Relaxed point defects in Cu2ZnSiS4 (I-4)

Each is one defect in a periodic cell, named by the atoms that it adds and removes. Nearby atoms may have rearranged, and its site needn't be the most stable one. Unless it was free, the lattice is the bulk crystal's, which may come from another functional.

One S vacancy (Cu12S23Si6Zn6, charge +2), relaxed in r2SCAN:
47
Lattice="2.6313 -7.894 -5.1757 2.6313 7.894 -5.1757 7.894 -2.6313 5.1757" pbc="T T T"
Cu 5.263 -2.946 -7.643
Zn 8.184 -0.396 -7.387
Cu 4.87 2.918 -7.388
S 6.404 -1.323 -6.426
S 4.007 1.174 -6.429
S 3.82 -4.028 -6.294
Si 5.735 -4.634 -5.731
Cu 7.869 -2.703 -5.243
Si 5.26 0 -5.158
Cu 2.666 2.634 -5.245
Si 10.554 -0.001 -5.117
S 9.278 -1.282 -3.968
S 6.617 1.179 -4.013
S 4.043 3.995 -3.961
S 11.801 -4.196 -3.853
S 6.515 -4.034 -3.875
S 3.982 -1.181 -3.912
Zn 5.417 2.583 -2.684
Cu 7.926 -5.301 -2.602
Zn 10.51 -2.713 -2.619
Zn 5.223 -2.57 -2.579
Cu 7.941 -0.044 -2.605
Cu 2.617 0.082 -2.608
S 9.07 -3.891 -1.25
S 6.654 -1.341 -1.255
S 9.141 1.365 -1.274
S 3.878 1.457 -1.302
S 6.716 3.878 -1.253
S 9.161 -9.143 -1.188
S 6.702 -6.638 -1.209
S 3.861 -3.863 -1.211
S 1.429 -1.282 -1.211
Cu 10.173 4.915 -0.239
Cu 5.266 0.042 -0.051
Cu 5.299 -5.232 -0.011
Si 2.625 -2.595 0.007
Si 7.867 -2.611 -0.022
Si 7.903 2.57 -0.007
Cu 10.455 -5.131 0.065
S 6.61 -3.82 1.23
S 9.162 -1.379 1.179
S 3.908 -1.333 1.19
S 6.599 1.378 1.204
S 9.175 -6.628 1.259
Zn 7.857 -0.061 2.504
Zn 7.895 -5.188 2.598
Cu 5.271 -2.556 2.592

One S vacancy (Cu12S23Si6Zn6, charge -2), loosely relaxed in r2SCAN:
47
Lattice="2.6313 -7.894 -5.1757 2.6313 7.894 -5.1757 7.894 -2.6313 5.1757" pbc="T T T"
Cu 5.327 -2.489 -7.877
Zn 7.075 0.425 -7.908
Cu 5.411 2.267 -7.802
S 4.065 -3.863 -6.609
S 6.503 -1.302 -6.328
S 3.968 1.173 -6.314
Si 5.049 -5.444 -5.407
Cu 7.868 -2.737 -5.121
Si 5.232 -0.099 -5.133
Si 10.562 -0.014 -5.149
Cu 3.348 -6.796 -4.788
S 6.404 -4.2 -4.049
S 11.777 -4.001 -4.045
S 6.54 1.167 -3.968
S 4.033 4.052 -3.979
S 3.966 -1.315 -3.906
S 9.281 -1.267 -3.928
Zn 5.339 2.663 -2.661
Cu 7.81 -5.322 -2.632
Zn 5.273 -2.79 -2.643
Zn 10.534 -2.716 -2.592
Cu 2.627 -0.018 -2.589
Cu 7.892 -0.047 -2.572
S 3.962 1.386 -1.396
S 6.631 -1.447 -1.252
S 6.705 3.913 -1.26
S 6.682 -6.752 -1.238
S 3.839 -3.958 -1.237
S 9.082 -3.962 -1.24
S 9.124 1.364 -1.247
S 9.298 -9.145 -1.088
S 1.424 -1.295 -1.124
Cu 10.528 -5.352 -0.022
Cu 5.319 -5.328 -0.037
Si 7.875 -2.678 -0.007
Si 2.696 -2.591 0.011
Cu 5.174 -0.061 -0.041
Cu 10.504 0.001 0.035
Si 7.888 2.63 -0.001
S 9.111 -1.432 1.232
S 6.576 1.375 1.154
S 9.253 -6.767 1.338
S 6.632 -3.888 1.27
S 3.803 -1.318 1.319
Cu 5.321 -2.512 2.614
Zn 7.868 0.073 2.572
Zn 8.001 -5.241 2.652

One S vacancy (Cu12S23Si6Zn6, charge -1, atomic moments summing to 0.7 μB), loosely relaxed in r2SCAN:
47
Lattice="2.6313 -7.894 -5.1757 2.6313 7.894 -5.1757 7.894 -2.6313 5.1757" pbc="T T T"
Zn 7.31 0.38 -7.93
Cu 5.297 -2.563 -7.839
Cu 5.469 2.303 -7.822
S 4.036 -3.92 -6.542
S 6.498 -1.273 -6.393
S 4.02 1.194 -6.395
Si 5.084 -5.379 -5.3
Cu 7.861 -2.696 -5.174
Si 5.242 -0.075 -5.158
Si 10.546 -0.023 -5.166
Cu 7.927 2.569 -5.202
Cu 3.35 -6.826 -4.749
S 6.418 -4.149 -4.022
S 11.783 -4.029 -4.01
S 6.522 1.177 -3.953
S 4.019 4.018 -3.971
S 3.962 -1.286 -3.939
S 9.263 -1.264 -3.947
Cu 7.82 -5.309 -2.632
Zn 5.26 -2.722 -2.628
Zn 10.521 -2.706 -2.609
Cu 2.621 -0.026 -2.585
Cu 7.892 -0.04 -2.581
Zn 5.295 2.632 -2.613
S 6.662 -6.732 -1.261
S 9.081 -3.946 -1.253
S 3.885 1.371 -1.312
S 9.128 1.357 -1.251
S 6.694 3.898 -1.256
S 3.851 -3.941 -1.242
S 6.633 -1.422 -1.245
S 9.286 -9.162 -1.099
S 1.41 -1.309 -1.128
Cu 10.495 -5.335 -0.016
Si 7.872 -2.672 -0.012
Si 2.664 -2.61 0.014
Cu 5.179 -0.065 -0.009
Cu 10.528 -0.028 -0.008
Si 7.896 2.62 -0.007
S 9.135 -1.436 1.214
S 6.587 1.378 1.171
S 9.229 -6.764 1.316
S 6.627 -3.885 1.257
S 3.79 -1.331 1.32
Zn 7.875 0.033 2.547
Zn 7.975 -5.238 2.642
Cu 5.311 -2.533 2.607

One S vacancy (Cu12S23Si6Zn6, charge -3, atomic moments summing to 0.5 μB), loosely relaxed in r2SCAN:
47
Lattice="2.6313 -7.894 -5.1757 2.6313 7.894 -5.1757 7.894 -2.6313 5.1757" pbc="T T T"
Cu 5.304 -2.523 -7.867
Zn 7.117 0.549 -7.851
Cu 5.414 2.287 -7.854
S 4.044 -3.894 -6.59
S 6.487 -1.289 -6.346
S 3.98 1.182 -6.321
Si 5.04 -5.471 -5.362
Cu 7.89 -2.682 -5.116
Si 5.226 -0.104 -5.134
Cu 2.632 2.655 -5.148
Cu 3.376 -6.938 -4.79
S 6.438 -4.171 -4.074
S 11.757 -4.021 -4.031
S 6.529 1.168 -3.959
S 4.044 4.08 -3.994
S 3.959 -1.322 -3.897
S 9.307 -1.25 -3.948
Zn 5.319 2.679 -2.666
Cu 7.787 -5.329 -2.633
Zn 5.264 -2.831 -2.64
Zn 10.542 -2.694 -2.6
Cu 2.611 -0.032 -2.584
Cu 7.912 -0.045 -2.59
S 3.963 1.38 -1.399
S 6.61 -6.75 -1.282
S 3.833 -3.993 -1.251
S 9.084 -3.964 -1.26
S 6.637 -1.455 -1.271
S 6.702 3.908 -1.256
S 9.12 1.371 -1.243
S 9.364 -9.238 -1.069
S 1.351 -1.175 -1.044
Cu 5.286 -5.341 -0.067
Cu 5.164 -0.081 -0.051
Si 7.975 -7.885 -0.027
Cu 10.512 -5.358 -0.019
Si 7.874 -2.688 -0.022
Si 2.712 -2.53 -0.016
Si 7.867 2.612 0.013
S 6.637 -3.907 1.242
S 9.119 -1.436 1.204
S 6.572 1.34 1.176
S 9.237 -6.713 1.379
S 3.833 -1.32 1.35
Cu 5.354 -2.535 2.617
Zn 7.858 0.015 2.595
Zn 8.015 -5.185 2.702

One Si vacancy (Cu12S24Si5Zn6, charge -4), relaxed in r2SCAN:
47
Lattice="2.6313 -7.894 -5.1757 2.6313 7.894 -5.1757 7.894 -2.6313 5.1757" pbc="T T T"
Cu 5.243 0.002 -10.287
Cu 5.348 -2.618 -7.751
Cu 5.178 2.626 -7.756
Zn 7.811 -0.149 -7.707
S 4.033 -4.006 -6.419
S 6.472 -1.27 -6.41
S 4.054 1.281 -6.404
Cu 7.817 -2.615 -5.278
Cu 2.683 2.578 -5.252
Si 5.266 -5.27 -5.185
Si 10.466 0.003 -5.179
Si 5.271 5.204 -5.177
Cu 2.665 -2.586 -5.093
Cu 7.886 2.584 -5.044
S 9.222 -1.239 -3.987
S 4.014 -6.473 -3.933
S 6.503 -4.037 -3.94
S 11.759 -4.042 -3.886
S 3.974 -1.214 -3.95
S 6.554 1.199 -3.944
S 4.019 4.006 -3.947
Zn 5.103 -2.565 -2.659
Zn 5.411 2.558 -2.681
Cu 7.885 -5.247 -2.592
Cu 2.637 -0.089 -2.593
Cu 7.902 0.071 -2.605
Zn 10.544 2.601 -2.578
Cu 7.883 5.252 -2.603
Zn 10.584 -2.445 -2.517
S 6.656 -6.643 -1.271
S 9.128 -3.87 -1.255
S 6.695 -1.393 -1.261
S 3.852 1.394 -1.268
S 9.108 -9.158 -1.226
S 3.873 -3.93 -1.216
S 1.378 -1.389 -1.178
S 9.147 1.38 -1.18
S 6.672 3.903 -1.196
Cu 5.285 0.01 -0.06
Si 7.912 -2.625 -0.015
Si 7.917 2.661 0.006
S 9.131 -6.655 1.171
S 6.663 -3.859 1.236
S 3.919 -1.407 1.175
S 9.159 -1.404 1.245
S 6.634 1.406 1.224
Zn 7.904 -0.009 2.595

One Si vacancy (Cu12S24Si5Zn6, charge -3, atomic moments summing to 0.8 μB), relaxed in r2SCAN:
47
Lattice="2.6313 -7.894 -5.1757 2.6313 7.894 -5.1757 7.894 -2.6313 5.1757" pbc="T T T"
Cu 5.25 0 -10.29
Cu 5.35 -2.632 -7.769
Cu 5.187 2.639 -7.77
Zn 7.821 -0.128 -7.712
S 4.031 -4.004 -6.409
S 6.476 -1.297 -6.431
S 4.058 1.299 -6.431
Cu 7.828 -2.61 -5.26
Si 5.273 -5.269 -5.185
Si 10.473 -0.004 -5.181
Cu 2.685 2.575 -5.249
Si 5.272 5.218 -5.176
Cu 2.655 -2.589 -5.078
Cu 7.872 2.602 -5.048
S 3.976 -1.202 -3.973
S 9.226 -1.241 -3.964
S 6.547 1.211 -3.957
S 4.018 -6.475 -3.931
S 11.764 -4.05 -3.895
S 6.499 -4.029 -3.934
S 4.027 3.995 -3.945
Zn 5.098 -2.55 -2.667
Zn 5.406 2.545 -2.654
Cu 7.878 -5.245 -2.592
Cu 2.645 -0.091 -2.601
Cu 7.889 0.08 -2.616
Zn 10.54 2.621 -2.577
Zn 10.581 -2.5 -2.513
S 6.656 -6.642 -1.259
S 6.692 -1.389 -1.266
S 3.849 1.384 -1.262
S 9.111 -9.162 -1.222
S 3.875 -3.917 -1.217
S 9.127 -3.881 -1.248
S 1.382 -1.383 -1.18
S 9.144 1.374 -1.19
S 6.673 3.904 -1.197
Cu 5.281 0.001 -0.055
Si 7.911 -2.621 -0.017
Si 7.906 2.649 0.014
S 9.129 -6.656 1.187
S 6.661 -3.853 1.231
S 3.915 -1.404 1.188
S 9.162 -1.404 1.246
S 6.628 1.401 1.229
Cu 5.258 -2.643 2.57
Zn 7.903 -0.007 2.601

One interstitial S atom (Cu12S25Si6Zn6, charge -2), loosely relaxed in r2SCAN:
49
Lattice="2.6313 -7.894 -5.1757 2.6313 7.894 -5.1757 7.894 -2.6313 5.1757" pbc="T T T"
Cu 5.267 -0.049 -10.272
Zn 7.847 -0.027 -7.82
Cu 5.339 -2.678 -7.73
S 4.041 1.203 -6.495
S 4.011 -3.948 -6.351
S 6.538 -1.29 -6.383
Cu 2.966 2.964 -5.609
Cu 7.645 2.45 -5.381
Cu 8.006 -2.752 -5.205
Si 5.263 -0.015 -5.213
Si 10.502 0.01 -5.187
Si 5.212 -5.191 -5.138
S 3.976 -1.199 -3.983
S 9.266 -1.24 -3.962
S 3.961 -6.436 -3.912
S 11.836 -4.139 -3.91
S 6.443 -3.912 -3.934
S 6.476 1.179 -3.943
S 4.155 4.031 -3.897
S 9.003 -6.334 -3.812
Zn 10.517 -2.722 -2.673
Cu 2.488 -5.171 -2.644
Cu 8.043 0.112 -2.602
Cu 7.687 -5.112 -2.523
Zn 5.259 -2.489 -2.532
Cu 2.859 -0.005 -2.46
Zn 5.37 2.668 -2.489
Cu 7.873 5.149 -2.503
S 9.382 1.699 -1.677
S 6.609 -6.684 -1.272
S 3.794 -3.84 -1.341
S 9.038 -3.834 -1.273
S 9.11 -9.175 -1.186
S 6.709 -1.214 -1.241
S 3.866 1.468 -1.165
S 6.812 3.726 -1.111
S 1.548 -1.351 -1.04
Cu 10.481 -5.177 -0.056
Si 7.699 -2.705 -0.01
Si 2.745 -2.62 0.092
Cu 5.271 0.052 0.069
Si 8.141 2.174 0.121
S 8.979 0.263 0.756
S 6.198 -3.921 0.892
S 9.096 -6.562 1.143
S 3.992 -1.385 1.313
S 8.7 -2.415 1.798
Zn 7.957 -4.693 2.26
Zn 7.732 0.102 2.625

One interstitial S atom (Cu12S25Si6Zn6, charge -1, atomic moments summing to 0.8 μB), loosely relaxed in r2SCAN:
49
Lattice="2.6313 -7.894 -5.1757 2.6313 7.894 -5.1757 7.894 -2.6313 5.1757" pbc="T T T"
Cu 5.252 -0.025 -10.279
Zn 7.853 -0.026 -7.796
Cu 5.11 2.709 -7.76
Cu 5.314 -2.672 -7.737
S 4.018 1.188 -6.47
S 4.018 -3.989 -6.371
S 6.525 -1.299 -6.385
Cu 2.999 3.083 -5.711
Cu 7.675 2.497 -5.319
Cu 7.975 -2.741 -5.193
Si 5.258 -0.033 -5.203
Si 10.485 0.003 -5.164
Si 5.216 -5.222 -5.129
S 3.974 -1.233 -3.984
S 3.952 -6.449 -3.895
S 11.825 -4.118 -3.918
S 6.472 -3.969 -3.921
S 9.245 -1.249 -3.946
S 6.456 1.19 -3.945
S 4.149 4.05 -3.905
S 9.053 -6.411 -3.802
Zn 10.5 -2.721 -2.667
Zn 5.275 -2.528 -2.553
Cu 7.998 0.11 -2.628
Cu 7.732 -5.189 -2.511
Cu 2.844 -0.013 -2.504
Zn 5.333 2.648 -2.489
Cu 7.852 5.158 -2.506
S 9.322 1.703 -1.713
S 3.816 -3.847 -1.312
S 9.076 -9.179 -1.172
S 6.595 -6.681 -1.234
S 9.043 -3.848 -1.25
S 6.696 -1.236 -1.244
S 3.857 1.435 -1.165
S 1.528 -1.328 -1.086
S 6.773 3.733 -1.113
Cu 10.491 -5.219 -0.06
Si 7.715 -2.686 -0.008
Si 2.735 -2.607 0.07
Cu 5.265 0.043 0.064
Si 8.097 2.258 0.093
S 9.04 0.379 0.653
S 6.287 -3.931 0.977
S 9.115 -6.585 1.164
S 3.975 -1.385 1.302
S 8.713 -2.188 1.771
Zn 8.043 -4.729 2.298
Zn 7.801 0.009 2.617

One interstitial Zn atom (Cu12S24Si6Zn7, charge +2), relaxed in r2SCAN:
49
Lattice="2.6313 -7.894 -5.1757 2.6313 7.894 -5.1757 7.894 -2.6313 5.1757" pbc="T T T"
Cu 5.26 -2.519 -7.735
S 4.047 -3.871 -6.382
S 6.522 -1.171 -6.401
S 4.088 1.336 -6.408
Cu 2.626 -7.801 -5.164
Si 5.242 -5.175 -5.16
Cu 7.903 -2.542 -5.155
Cu 2.619 -2.555 -5.148
Si 5.379 0.075 -5.124
Zn 2.626 2.801 -5.143
S 6.531 -3.951 -3.955
S 3.975 -6.398 -3.939
S 11.807 -3.955 -3.931
S 4.103 -1.16 -3.883
S 9.231 -1.12 -3.925
S 6.557 1.351 -3.899
S 4.018 4.152 -3.884
Cu 7.815 -5.296 -2.677
Cu 2.647 -5.096 -2.654
Zn 10.47 -2.58 -2.69
Zn 5.256 -7.78 -2.59
Cu 2.618 0.094 -2.596
Cu 7.876 0.079 -2.562
Zn 5.296 -2.674 -2.504
Zn 5.275 2.697 -2.511
S 8.995 -3.83 -1.272
S 9.105 1.486 -1.258
S 9.098 -9.069 -1.205
S 6.64 -6.535 -1.211
S 3.825 -3.84 -1.196
S 1.395 -1.268 -1.225
S 6.607 -1.257 -1.236
S 3.826 1.459 -1.228
S 6.674 3.986 -1.208
Si 7.867 -7.801 0.007
Cu 5.271 -5.166 0.03
Cu 10.478 -2.634 -0.013
Si 2.639 -2.513 -0.005
Si 7.773 -2.537 -0.011
Cu 5.211 0.098 0.013
Si 7.878 2.736 0.033
S 9.122 -6.558 1.24
S 3.877 -1.308 1.249
S 6.627 1.464 1.212
S 6.584 -3.748 1.267
S 9.049 -1.28 1.287
Zn 7.904 -5.128 2.572
Cu 5.23 -2.515 2.612
Zn 7.801 0.209 2.738

One interstitial Zn atom (Cu12S24Si6Zn7, charge +1, atomic moments summing to 0.7 μB), loosely relaxed in r2SCAN:
49
Lattice="2.6313 -7.894 -5.1757 2.6313 7.894 -5.1757 7.894 -2.6313 5.1757" pbc="T T T"
Cu 5.208 -2.478 -7.735
S 3.855 1.664 -6.673
S 4.065 -3.905 -6.388
S 6.485 -1.181 -6.399
Cu 2.947 -0.027 -5.265
Si 5.27 -5.192 -5.155
Cu 7.846 -2.563 -5.21
Cu 2.725 -2.555 -5.108
Cu 7.9 2.663 -5.091
Si 5.25 -0.041 -5.045
S 9.146 -1.085 -4.03
S 3.97 -6.386 -3.945
S 6.562 -3.983 -3.936
S 11.74 -3.914 -3.921
S 6.503 1.294 -3.887
S 3.968 4.166 -3.868
S 4.128 -1.385 -3.665
Cu 2.669 -4.993 -2.743
Zn 10.447 -2.414 -2.726
Zn 5.212 -7.786 -2.564
Cu 7.913 -5.233 -2.609
Cu 2.67 0.009 -2.604
Cu 7.863 0.075 -2.561
Zn 5.25 2.68 -2.554
Zn 5.366 -2.803 -2.354
S 6.633 -6.506 -1.253
S 9.041 1.533 -1.263
S 9.086 -9.061 -1.216
S 9.104 -3.767 -1.23
S 1.374 -1.285 -1.202
S 6.658 -1.281 -1.186
S 3.839 1.435 -1.225
S 6.63 3.994 -1.231
S 3.804 -3.902 -1.115
Cu 10.494 -10.43 0.022
Si 7.841 -7.773 -0.029
Si 2.617 -2.534 0.019
Si 7.843 -2.544 0.027
Cu 5.228 0.085 0.025
Zn 10.486 0.221 -0.045
Si 7.834 2.771 0.032
S 9.096 -6.493 1.151
S 6.64 1.46 1.232
S 6.598 -3.749 1.267
S 3.855 -1.304 1.254
S 9.145 -1.317 1.292
Zn 7.897 -5.148 2.579
Cu 5.226 -2.518 2.6
Zn 7.857 0.143 2.702

One interstitial Si atom (Cu12S24Si7Zn6, charge +4), relaxed in r2SCAN:
49
Lattice="2.6313 -7.894 -5.1757 2.6313 7.894 -5.1757 7.894 -2.6313 5.1757" pbc="T T T"
Cu 5.292 -2.577 -7.775
Zn 7.865 -0.034 -7.778
S 4.133 -3.954 -6.403
S 6.48 -1.253 -6.394
S 4.073 1.293 -6.439
Cu 2.638 -7.856 -5.159
Si 5.295 -5.278 -5.161
Cu 2.658 -2.705 -5.168
Cu 7.882 -2.562 -5.154
Si 5.268 0.02 -5.198
Si 10.504 -0.041 -5.161
Cu 7.914 2.546 -5.192
Cu 2.804 2.634 -5.166
S 4.032 -6.502 -3.964
S 6.548 -4 -3.958
S 3.884 -1.141 -4.006
S 11.822 -3.975 -3.902
S 9.248 -1.236 -3.901
S 6.501 1.249 -3.932
S 3.994 4.09 -3.939
Zn 4.885 -2.837 -2.925
Cu 7.878 0.027 -2.651
Cu 2.747 -5.275 -2.565
Zn 10.552 -2.575 -2.569
Zn 5.266 2.69 -2.637
Cu 7.602 -5.099 -2.368
Cu 2.813 -0.12 -2.365
S 9.184 -3.977 -1.273
S 3.905 1.437 -1.267
S 9.061 -9.244 -1.214
S 6.647 -6.714 -1.23
S 3.911 -3.902 -1.196
S 1.368 -1.36 -1.214
S 6.694 -1.424 -1.206
S 9.083 1.434 -1.193
S 6.618 3.986 -1.245
Si 7.883 0.002 -0.105
Si 7.889 -2.877 -0.033
Si 2.643 -2.635 -0.017
Cu 5.065 0.004 0.009
Si 7.889 2.895 -0.002
S 9.039 -1.332 1.139
S 6.731 1.325 1.15
S 9.243 -6.781 1.201
S 3.887 -1.436 1.249
S 6.617 -3.958 1.25
Zn 8.22 -5.175 2.343
Cu 5.271 -2.665 2.535
Zn 7.875 0.019 2.988

S in place of one Cu atom (Cu11S25Si6Zn6, charge +1), loosely relaxed in r2SCAN:
48
Lattice="2.6313 -7.894 -5.1757 2.6313 7.894 -5.1757 7.894 -2.6313 5.1757" pbc="T T T"
Cu 5.245 -2.648 -7.833
Zn 7.94 -0.127 -7.673
Cu 5.217 2.62 -7.74
S 4.019 -3.964 -6.429
S 6.451 -1.296 -6.44
S 4.012 1.219 -6.431
Si 5.355 -5.139 -5.272
Cu 7.91 -2.597 -5.201
Si 5.255 -0.017 -5.19
Si 10.417 0.075 -5.103
Cu 7.895 2.614 -5.108
Si 5.325 5.144 -5.137
S 4.066 -6.38 -3.959
S 4.005 -1.259 -3.977
S 3.994 3.979 -3.951
S 11.674 -4.125 -3.925
S 6.556 -3.996 -3.948
S 9.214 -1.214 -3.913
S 6.514 1.19 -3.939
Cu 2.697 0.011 -2.658
Cu 7.882 -5.262 -2.597
Zn 10.488 -2.686 -2.611
Zn 5.255 -2.628 -2.586
Zn 5.284 2.613 -2.589
Cu 7.859 -0.008 -2.543
Zn 10.48 2.628 -2.505
Cu 7.901 5.293 -2.519
S 8.979 -8.977 -1.262
S 1.629 -1.5 -1.304
S 6.602 -6.587 -1.233
S 3.914 -3.982 -1.236
S 9.084 -3.908 -1.219
S 6.639 -1.398 -1.211
S 9.091 1.343 -1.198
S 3.861 1.372 -1.243
S 6.645 3.882 -1.229
S 0.455 0.484 -0.255
Cu 10.486 -5.267 0.009
Si 7.873 -2.65 0.02
Cu 10.507 -0.054 -0.007
Cu 5.221 -0.044 -0.012
Si 7.828 2.591 0.029
S 3.903 -1.44 1.242
S 6.536 1.356 1.211
S 9.121 -6.646 1.267
S 6.623 -3.852 1.299
S 9.136 -1.424 1.256
Zn 7.895 0.053 2.537

S in place of one Zn atom (Cu12S25Si6Zn5, charge +2), relaxed in r2SCAN:
48
Lattice="2.6313 -7.894 -5.1757 2.6313 7.894 -5.1757 7.894 -2.6313 5.1757" pbc="T T T"
Cu 5.281 -2.694 -7.835
Zn 7.88 -0.026 -7.752
S 6.497 -1.35 -6.465
S 4.041 -4.019 -6.408
S 4.067 1.247 -6.441
Cu 2.645 -2.622 -5.161
Si 5.319 -0.026 -5.233
Si 10.528 -0.024 -5.189
Si 5.18 -5.209 -5.053
Cu 7.88 -2.591 -5.115
S 3.889 4.104 -4.181
S 6.604 1.216 -4.113
S 11.795 -4.035 -3.966
S 4.032 -1.195 -3.962
S 3.947 -6.518 -3.921
S 6.516 -4.028 -3.888
S 9.275 -1.233 -3.926
Cu 7.827 0.035 -2.69
Cu 7.912 -5.263 -2.561
Cu 2.606 -5.242 -2.604
Zn 5.243 -2.594 -2.569
Zn 10.547 -2.641 -2.582
Cu 2.749 0.119 -2.604
Cu 7.811 5.179 -2.587
S 5.092 2.678 -2.052
S 9.077 -9.221 -1.254
S 6.686 -6.654 -1.263
S 3.848 -3.872 -1.26
S 6.706 -1.351 -1.259
S 1.457 -1.257 -1.334
S 9.086 1.397 -1.319
S 9.143 -3.892 -1.234
S 6.629 3.904 -1.088
S 3.897 1.313 -1.016
Cu 5.314 -5.256 -0.055
Si 2.588 -2.595 -0.083
Cu 10.491 -0.003 -0.116
Si 7.924 -2.619 -0.013
Cu 5.335 -0.128 0.09
Si 7.95 2.555 0.06
S 9.16 -6.671 1.201
S 6.636 -3.842 1.206
S 3.859 -1.437 1.231
S 9.19 -1.369 1.202
S 6.642 1.379 1.271
Zn 7.935 -5.221 2.565
Zn 7.891 -0.06 2.621
Cu 7.907 -2.653 5.144

S in place of one Zn atom (Cu12S25Si6Zn5, charge +1, atomic moments summing to 0.8 μB), relaxed in r2SCAN:
48
Lattice="2.6313 -7.894 -5.1757 2.6313 7.894 -5.1757 7.894 -2.6313 5.1757" pbc="T T T"
Cu 5.279 -2.688 -7.829
Zn 7.894 -0.043 -7.76
S 6.496 -1.339 -6.463
S 4.058 1.228 -6.46
S 4.056 -4.036 -6.411
Cu 2.666 -2.635 -5.175
Si 5.322 -0.014 -5.232
Si 5.203 -5.252 -5.077
Cu 7.868 -2.553 -5.086
S 3.885 4.092 -4.186
S 6.541 1.227 -4.07
S 11.8 -4.042 -3.955
S 4.038 -1.214 -3.978
S 3.962 -6.522 -3.91
S 6.522 -4.049 -3.902
S 9.276 -1.203 -3.912
Cu 7.807 0.044 -2.682
Cu 7.91 -5.279 -2.573
Cu 2.614 -5.245 -2.592
Zn 5.26 -2.601 -2.587
Zn 10.531 -2.647 -2.597
Cu 2.745 0.077 -2.612
Cu 7.846 5.199 -2.575
S 4.958 2.88 -2.005
S 6.678 -6.657 -1.255
S 3.864 -3.872 -1.271
S 6.707 -1.365 -1.257
S 1.454 -1.273 -1.32
S 9.092 1.381 -1.313
S 9.094 -9.2 -1.242
S 9.14 -3.907 -1.238
S 3.897 1.307 -1.072
S 6.684 3.948 -1.064
Si 2.598 -2.615 -0.08
Cu 10.497 -0.037 -0.12
Si 7.9 -7.902 -0.002
Cu 5.277 -5.278 -0.037
Si 7.922 -2.636 -0.016
Si 7.956 2.563 0.041
Cu 5.334 -0.109 0.071
S 9.168 -6.662 1.209
S 6.632 -3.856 1.202
S 3.873 -1.447 1.222
S 9.187 -1.39 1.204
S 6.652 1.376 1.256
Zn 7.926 -5.228 2.569
Zn 7.905 -0.057 2.609
Cu 7.905 -2.65 5.152

Cu in place of one S atom (Cu13S23Si6Zn6, charge -1), relaxed in r2SCAN:
48
Lattice="2.6313 -7.894 -5.1757 2.6313 7.894 -5.1757 7.894 -2.6313 5.1757" pbc="T T T"
Zn 6.959 -0.219 -8.388
Cu 5.417 -2.471 -7.873
Cu 4.986 2.764 -7.43
S 4.138 -3.808 -6.577
S 6.58 -1.255 -6.309
S 3.99 1.146 -6.329
Cu 2.728 -2.606 -5.225
Cu 8.067 -2.593 -5.156
Cu 2.642 2.62 -5.158
Si 5.204 -5.076 -5.119
Si 5.303 -0.059 -5.119
Cu 2.701 7.665 -5.049
Cu 3.561 -6.137 -4.142
S 11.688 -4.102 -3.973
S 6.679 -3.929 -3.966
S 4.043 4.037 -3.987
S 4.016 -1.238 -3.87
S 9.359 -1.19 -3.911
S 6.546 1.223 -3.926
Cu 7.859 -5.299 -2.562
Zn 5.355 -2.664 -2.602
Zn 10.509 -2.688 -2.592
Cu 7.903 -0.027 -2.577
Zn 5.247 2.617 -2.575
Cu 2.678 0.055 -2.546
S 6.705 -6.769 -1.28
S 1.471 -1.415 -1.261
S 6.711 3.878 -1.285
S 9.284 -9.185 -1.164
S 3.954 -3.946 -1.222
S 9.107 -3.908 -1.21
S 6.664 -1.361 -1.181
S 9.146 1.35 -1.243
S 3.832 1.471 -1.199
Si 7.964 -7.89 -0.038
Cu 5.396 -5.382 -0.013
Si 2.726 -2.651 -0.01
Si 7.907 -2.632 0.025
Cu 5.149 -0.008 0.004
Si 7.842 2.565 -0.022
S 9.299 -6.693 1.212
S 6.583 1.349 1.21
S 6.648 -3.877 1.252
S 3.808 -1.365 1.294
S 9.163 -1.404 1.263
Zn 7.956 -5.297 2.57
Cu 5.318 -2.558 2.587
Zn 7.948 0.079 2.618

Cu in place of one S atom (Cu13S23Si6Zn6, charge -3), loosely relaxed in r2SCAN:
48
Lattice="2.6313 -7.894 -5.1757 2.6313 7.894 -5.1757 7.894 -2.6313 5.1757" pbc="T T T"
Zn 6.971 0.116 -8.248
Cu 5.246 -2.58 -7.745
S 3.991 -3.962 -6.447
S 4.108 1.264 -6.372
S 6.518 -1.286 -6.322
Si 4.526 -5.875 -5.201
Cu 2.663 -2.656 -5.155
Cu 2.671 2.621 -5.153
Cu 2.891 -7.6 -5.106
Cu 8.047 -2.555 -5.134
Si 5.285 -0.038 -5.14
S 11.792 -4.011 -4.013
S 4.007 -1.23 -3.903
S 9.37 -1.192 -3.869
S 6.545 1.232 -3.929
S 4.003 4.059 -3.925
S 6.743 -3.794 -3.794
Cu 2.857 -5.935 -3.215
Cu 5.378 -5.48 -3.106
Cu 2.658 0.003 -2.576
Cu 7.902 -0.007 -2.565
Cu 7.85 -5.225 -2.45
Zn 10.615 -2.65 -2.546
Zn 5.353 -2.583 -2.54
Zn 5.207 2.59 -2.545
S 9.112 -9.166 -1.283
S 6.676 3.895 -1.262
S 6.703 -6.713 -1.18
S 3.864 -3.821 -1.205
S 1.379 -1.384 -1.233
S 3.85 1.359 -1.234
S 9.126 1.374 -1.209
S 9.182 -3.856 -1.136
S 6.677 -1.301 -1.101
Cu 5.281 -5.274 -0.107
Si 7.987 -7.886 0.02
Si 2.647 -2.591 0.028
Cu 5.137 -0.013 0.04
Si 7.861 2.642 0.02
Si 7.919 -2.604 0.054
S 6.553 1.438 1.221
S 9.355 -6.804 1.309
S 6.66 -3.879 1.262
S 9.155 -1.371 1.284
S 3.699 -1.273 1.339
Cu 5.203 -2.572 2.513
Zn 7.984 -5.347 2.585
Zn 7.85 0.117 2.592
